Relaxed surfaces of InPd11Sb2Au2Hg2 (Cmmm)

Miller indices refer to the conventional cell with roughly a = 4.1 Å, b = 36.0 Å, c = 4.1 Å. A slab's termination, or an adsorbate's site, needn't be the most stable one. Unless it was free, the lattice is the bulk crystal's, which may come from another functional.

A (010) slab (2 Au, 2 Hg, 1 In, 11 Pd and 2 Sb atoms), relaxed in r2SCAN:
18
Lattice="4.0821 0 0 0 4.0482 0 0 0 30.3428" pbc="T T F"
Au 0 0 7.309
Hg 2.041 2.024 7.282
Pd 2.041 0 9.306
Pd 0 2.024 9.316
Sb 0 0 11.235
Pd 2.041 2.024 11.244
Pd 2.041 0 13.188
Pd 0 2.024 13.185
In 0 0 15.171
Pd 2.041 2.024 15.171
Pd 2.041 0 17.155
Pd 0 2.024 17.158
Sb 0 0 19.107
Pd 2.041 2.024 19.099
Pd 2.041 0 21.037
Pd 0 2.024 21.027
Au 0 0 23.034
Hg 2.041 2.024 23.061
